Relaxed structures: Rb2AuCuTe2

Films of Rb2AuCuTe2 were cut with (010) or (100) faces. Each has the bulk's composition, and bare surfaces. Indices refer to the conventional cell of the ordered crystal (C2/m). The in-plane lattice was held at the bulk's, and all atoms relaxed.

The (010) surface of Rb2AuCuTe2 (C2/m), 8.1 Å film, relaxed in HSE06:
18
Lattice="5.4587 0.0395 0 -0.066 16.3727 0 0 0 18.3824" pbc="T T F"
Cu -0.033 8.186 6.288
Au 2.696 8.206 6.389
Te 1.203 6.067 6.485
Te 4.19 10.345 6.485
Rb 1.539 2.775 6.755
Rb 3.854 13.637 6.755
Cu 0 0 9.191
Au 2.729 0.02 9.191
Te 4.228 2.173 9.191
Rb 4.008 6.398 9.191
Rb 1.385 10.015 9.191
Te 1.164 14.239 9.191
Rb 1.539 2.775 11.628
Rb 3.854 13.637 11.628
Te 1.203 6.067 11.898
Te 4.19 10.345 11.898
Au 2.696 8.206 11.994
Cu -0.033 8.186 12.095

The (010) surface of Rb2AuCuTe2 (C2/m), 8.1 Å film, relaxed in PBEsol:
18
Lattice="5.3015 -0.0001 0 -0.1803 15.9253 0 0 0 18.3824" pbc="T T F"
Cu -0.09 7.963 6.381
Au 2.561 7.963 6.444
Te 1.062 5.826 6.508
Te 4.059 10.099 6.508
Rb 1.556 2.579 6.766
Rb 3.565 13.346 6.766
Cu 0 0 9.191
Au 2.651 0 9.191
Te 4.161 2.155 9.191
Rb 3.797 6.172 9.191
Rb 1.325 9.753 9.191
Te 0.96 13.771 9.191
Rb 1.556 2.579 11.617
Rb 3.565 13.346 11.617
Te 1.062 5.826 11.875
Au 2.561 7.963 11.939
Te 4.059 10.099 11.875
Cu -0.09 7.963 12.001

The (010) surface of Rb2AuCuTe2 (C2/m), 8.1 Å film, relaxed in r2SCAN:
18
Lattice="5.3571 0.0387 0 -0.0658 16.1585 0 0 0 18.3824" pbc="T T F"
Cu -0.033 8.079 6.349
Au 2.646 8.099 6.412
Te 1.15 5.942 6.479
Te 4.141 10.255 6.479
Rb 1.548 2.646 6.714
Rb 3.743 13.551 6.714
Cu 0 0 9.191
Au 2.679 0.019 9.191
Te 4.187 2.19 9.191
Rb 3.894 6.298 9.191
Rb 1.397 9.9 9.191
Te 1.105 14.007 9.191
Rb 1.548 2.646 11.668
Rb 3.743 13.551 11.668
Te 1.15 5.942 11.904
Te 4.141 10.255 11.904
Cu -0.033 8.079 12.033
Au 2.646 8.099 11.97

The (100) surface of Rb2AuCuTe2 (C2/m), 8.0 Å film, relaxed in HSE06:
6
Lattice="5.4596 0 0 0 5.4587 0 0 0 17.3146" pbc="T T F"
Rb 0 1.576 6.463
Te 2.73 4.321 6.505
Cu 2.73 0.093 8.657
Au 2.73 2.822 8.657
Te 2.73 1.324 10.81
Rb 0 4.068 10.852

The (100) surface of Rb2AuCuTe2 (C2/m), 8.0 Å film, relaxed in PBEsol:
6
Lattice="5.388 0 0 0 5.3015 0 0 0 17.3146" pbc="T T F"
Te 2.694 4.223 6.5
Rb 0 1.545 6.569
Cu 2.694 0.09 8.657
Au 2.694 2.741 8.657
Rb 0 3.937 10.745
Te 2.694 1.259 10.815

The (100) surface of Rb2AuCuTe2 (C2/m), 8.0 Å film, relaxed in r2SCAN:
6
Lattice="5.4444 0 0 0 5.3571 0 0 0 17.3146" pbc="T T F"
Rb 0 1.573 6.529
Te 2.722 4.269 6.492
Cu 2.722 0.091 8.657
Au 2.722 2.77 8.657
Te 2.722 1.271 10.823
Rb 0 3.967 10.786
